Relaxed structures: AgMg(110) on ZrO2(001) (baddeleyite structure)

The metal film is strained to fit the substrate, and the learned potential PET-MAD placed it. DFT then relaxed the substrate's upper half and the film's two nearest planes, with the rest of the film rigid.

The strained film alone (28 Ag and 28 Mg atoms), relaxed in r2SCAN+rVV10:
56
Lattice="10.2613 0 0 0 10.4647 0 0 0 29.9828" pbc="T T F"
Mg 8.868 9.309 16.782
Mg 3.462 0.005 17.078
Mg 1.529 8.214 17.205
Mg 9.037 6.37 17.258
Mg 5.511 2.152 17.411
Mg 10.045 3.356 17.362
Ag 6.373 7.134 17.402
Ag 6.219 9.868 17.413
Mg 4.273 5.184 17.494
Ag 0.769 0.521 17.568
Ag 8.226 1.402 17.575
Ag 2.647 2.821 17.59
Ag 7.175 4.346 17.613
Ag 1.407 5.542 17.597
Ag 3.193 6.72 19.59
Ag 7.796 8.127 19.638
Mg 4.866 8.775 19.636
Ag 2.018 9.502 19.743
Mg 3.398 1.332 19.812
Ag 0.47 2.141 19.843
Mg 7.798 2.856 19.848
Ag 4.903 3.566 19.798
Ag 9.342 5.024 19.76
Mg 6.326 5.858 19.83
Mg 0.363 7.358 19.817
Mg 9.306 10.325 19.755
Ag 6.326 0.615 19.916
Mg 2.027 4.321 19.878
Mg 1.198 0.603 22.079
Ag 8.527 1.351 22.08
Mg 5.595 2.098 22.079
Ag 2.664 2.846 22.08
Mg 9.993 3.593 22.079
Ag 7.061 4.341 22.08
Mg 4.13 5.088 22.079
Ag 1.198 5.836 22.08
Mg 8.527 6.583 22.079
Ag 5.595 7.331 22.08
Mg 2.664 8.078 22.079
Ag 9.993 8.826 22.08
Mg 7.061 9.573 22.079
Ag 4.13 10.321 22.08
Ag 6.328 0.603 24.404
Mg 3.397 1.351 24.404
Ag 0.465 2.098 24.404
Mg 7.794 2.846 24.404
Ag 4.862 3.593 24.404
Mg 1.931 4.341 24.404
Ag 9.26 5.088 24.404
Mg 6.328 5.836 24.404
Ag 3.397 6.583 24.404
Mg 0.465 7.331 24.404
Ag 7.794 8.078 24.404
Mg 4.863 8.826 24.404
Ag 1.931 9.573 24.404
Mg 9.26 10.321 24.404

The substrate's slab alone (64 O and 32 Zr atoms), relaxed in r2SCAN+rVV10:
96
Lattice="10.2613 0 0 0 10.4647 0 0 0 29.9828" pbc="T T F"
O 1.502 1.522 5.5
O 6.633 1.522 5.5
O 1.502 6.755 5.5
O 6.633 6.755 5.5
O 3.831 4.196 5.853
O 8.961 4.196 5.853
O 3.831 9.428 5.853
O 8.961 9.428 5.853
Zr 0.28 0.241 6.418
Zr 5.411 0.241 6.418
Zr 0.28 5.473 6.418
Zr 5.411 5.473 6.418
Zr 2.656 2.785 6.655
Zr 7.787 2.785 6.655
Zr 2.656 8.018 6.655
Zr 7.787 8.018 6.655
O 4.166 1.551 7.164
O 9.296 1.551 7.164
O 4.166 6.784 7.164
O 9.296 6.784 7.164
O 1.073 3.913 7.59
O 6.204 3.913 7.59
O 1.073 9.145 7.59
O 6.204 9.145 7.59
O 1.43 1.223 8.071
O 6.561 1.223 8.071
O 1.43 6.456 8.071
O 6.561 6.456 8.071
O 3.413 3.55 8.598
O 8.543 3.55 8.598
O 3.413 8.783 8.598
O 8.543 8.783 8.598
Zr 5.085 2.394 9.004
Zr 10.216 2.394 9.004
Zr 5.085 7.626 9.004
Zr 10.216 7.626 9.004
Zr 2.214 4.996 9.369
Zr 7.345 4.996 9.369
Zr 2.214 10.229 9.369
Zr 7.345 10.229 9.369
O 3.872 0.945 9.763
O 9.002 0.945 9.763
O 3.872 6.177 9.763
O 9.002 6.177 9.763
O 0.624 3.881 10.402
O 5.754 3.881 10.402
O 0.624 9.114 10.402
O 5.754 9.114 10.402
O 1.077 1.329 10.714
O 6.207 1.329 10.714
O 1.077 6.562 10.714
O 6.207 6.562 10.714
O 3.002 4.274 11.239
O 8.132 4.274 11.239
O 3.002 9.506 11.239
O 8.132 9.506 11.239
Zr 4.639 0.237 11.675
Zr 9.77 0.237 11.675
Zr 4.639 5.469 11.675
Zr 9.77 5.469 11.675
Zr 1.778 2.849 12.033
Zr 6.908 2.849 12.033
Zr 1.778 8.081 12.033
Zr 6.908 8.081 12.033
O 3.437 1.673 12.448
O 8.568 1.673 12.448
O 3.437 6.906 12.448
O 8.568 6.906 12.448
O 0.306 4.016 12.957
O 5.436 4.016 12.957
O 0.306 9.249 12.957
O 5.436 9.249 12.957
O 0.647 1.33 13.477
O 5.778 1.33 13.477
O 0.647 6.562 13.477
O 5.778 6.562 13.477
O 2.706 3.705 13.861
O 7.837 3.705 13.861
O 2.706 8.937 13.861
O 7.837 8.937 13.861
Zr 4.199 2.454 14.391
Zr 9.33 2.454 14.391
Zr 4.199 7.686 14.391
Zr 9.33 7.686 14.391
Zr 1.453 5.005 14.624
Zr 6.584 5.005 14.624
Zr 1.453 10.237 14.624
Zr 6.584 10.237 14.624
O 3.021 1.054 15.202
O 8.152 1.054 15.202
O 3.021 6.287 15.202
O 8.152 6.287 15.202
O 0.226 3.724 15.535
O 5.357 3.724 15.535
O 0.226 8.956 15.535
O 5.357 8.956 15.535

The strained film alone (28 Ag and 28 Mg atoms), relaxed in r2SCAN+rVV10:
56
Lattice="10.2613 0 0 0 10.4647 0 0 0 29.9828" pbc="T T F"
Mg 6.334 0.333 17.651
Mg 0.47 1.828 17.651
Mg 4.868 3.323 17.651
Mg 9.266 4.818 17.651
Mg 3.402 6.313 17.651
Mg 7.8 7.808 17.651
Mg 1.936 9.303 17.651
Ag 3.402 1.081 17.911
Ag 7.8 2.575 17.911
Ag 1.936 4.07 17.911
Ag 6.334 5.565 17.911
Ag 0.47 7.06 17.911
Ag 4.868 8.555 17.911
Ag 9.266 10.05 17.911
Ag 1.202 0.332 20.03
Ag 5.599 1.827 20.03
Ag 9.997 3.322 20.03
Ag 4.134 4.817 20.03
Ag 8.531 6.312 20.03
Ag 2.668 7.807 20.03
Ag 7.065 9.302 20.03
Mg 8.531 1.08 20.115
Mg 2.667 2.575 20.115
Mg 7.065 4.07 20.115
Mg 1.201 5.565 20.115
Mg 5.599 7.059 20.115
Mg 9.997 8.555 20.115
Mg 4.133 10.049 20.115
Mg 6.331 0.333 22.368
Ag 3.4 1.08 22.368
Mg 0.468 1.827 22.368
Ag 7.797 2.575 22.368
Mg 4.865 3.322 22.368
Ag 1.934 4.07 22.368
Mg 9.263 4.817 22.368
Ag 6.331 5.565 22.368
Mg 3.4 6.312 22.368
Ag 0.468 7.06 22.368
Mg 7.797 7.807 22.368
Ag 4.865 8.555 22.368
Mg 1.934 9.302 22.368
Ag 9.263 10.05 22.368
Ag 1.201 0.333 24.693
Mg 8.53 1.08 24.693
Ag 5.598 1.828 24.693
Mg 2.667 2.575 24.693
Ag 9.996 3.322 24.693
Mg 7.064 4.07 24.693
Ag 4.133 4.817 24.693
Mg 1.201 5.565 24.693
Ag 8.53 6.312 24.693
Mg 5.598 7.06 24.693
Ag 2.667 7.807 24.693
Mg 9.996 8.555 24.693
Ag 7.064 9.302 24.693
Mg 4.133 10.05 24.693
